Relaxed point defects in CuPt2S4 (P2/m)

Each is one defect in a periodic cell, named by the atoms that it adds and removes. Nearby atoms may have rearranged, and its site needn't be the most stable one. Unless it was free, the lattice is the bulk crystal's, which may come from another functional.

One Cu vacancy (Cu11Pt24S48), relaxed in r2SCAN:
83
Lattice="0.7789 0 11.6101 8.9562 -6.9315 -5.8181 17.1335 0 -23.2462" pbc="T T T"
S 22.254 -5.086 -24.609
S 21.3 -3.475 -21.999
S 18.277 -1.855 -21.925
Pt 18.887 -3.458 -20.359
Cu 14.479 0 -19.591
S 19.495 -5.068 -18.784
S 19.485 -1.851 -18.779
S 16.631 0 -18.783
S 16.48 -3.456 -18.687
Pt 23.736 -5.212 -17.451
Pt 17.519 -5.211 -17.437
Pt 20.63 -3.461 -17.445
Pt 17.508 -1.72 -17.403
S 18.57 -3.482 -16.165
S 15.533 -5.077 -16.092
S 21.765 -5.074 -16.111
S 15.529 -1.857 -16.077
S 12.198 0 -16.016
Cu 14.423 0 -15.35
Pt 16.152 -3.468 -14.525
Cu 11.645 0 -13.698
S 16.777 -5.082 -12.972
S 16.776 -1.858 -12.965
S 13.876 0 -13.048
S 13.745 -3.484 -12.899
S 19.995 -3.467 -12.906
Pt 21.039 -5.215 -11.652
Pt 14.798 -5.213 -11.627
Pt 11.673 -3.47 -11.627
Pt 17.926 -3.467 -11.638
Pt 14.779 -1.72 -11.633
S 15.842 -3.46 -10.373
S 12.811 -5.076 -10.285
S 19.061 -5.072 -10.305
S 12.808 -1.857 -10.293
S 15.707 0 -10.267
S 9.47 0 -10.206
Cu 11.701 0 -9.562
Pt 13.442 -3.463 -8.732
Cu 8.929 0 -7.904
S 11.166 0 -7.251
S 14.069 -5.077 -7.174
S 7.82 -1.85 -7.154
S 14.077 -1.846 -7.181
S 11.039 -3.464 -7.088
Pt 12.073 -5.2 -5.82
Pt 8.97 -3.464 -5.82
Pt 15.189 -3.462 -5.826
Pt 5.842 -1.719 -5.809
Pt 12.082 -1.716 -5.834
S 6.886 -3.472 -4.555
S 13.123 -3.457 -4.571
S 10.1 -5.076 -4.497
S 10.105 -1.86 -4.487
S 6.757 0 -4.393
Cu 2.746 0 -3.712
Cu 8.994 0 -3.748
Pt 4.486 -3.469 -2.914
Pt 10.709 -3.474 -2.931
Cu 6.22 0 -2.091
S 11.307 -5.08 -1.351
S 5.113 -1.854 -1.356
S 11.318 -1.863 -1.355
S 2.204 0 -1.405
S 8.444 0 -1.435
S 8.303 -3.476 -1.258
Pt 9.331 -5.211 0.025
Pt 6.233 -3.469 -0.008
Pt 3.117 -1.731 -0.001
Pt 9.342 -1.72 -0.009
S 10.392 -3.449 1.263
S 7.356 -1.854 1.336
S 7.352 -5.074 1.351
S 4.002 0 1.424
Cu 6.235 0 2.073
Pt 7.975 -3.464 2.903
Cu 3.476 0 3.746
S 5.709 0 4.386
S 8.599 -5.073 4.463
S 5.567 -3.448 4.529
S 4.634 -1.855 7.143
S 1.287 0 7.254
Cu 0.75 0 9.552
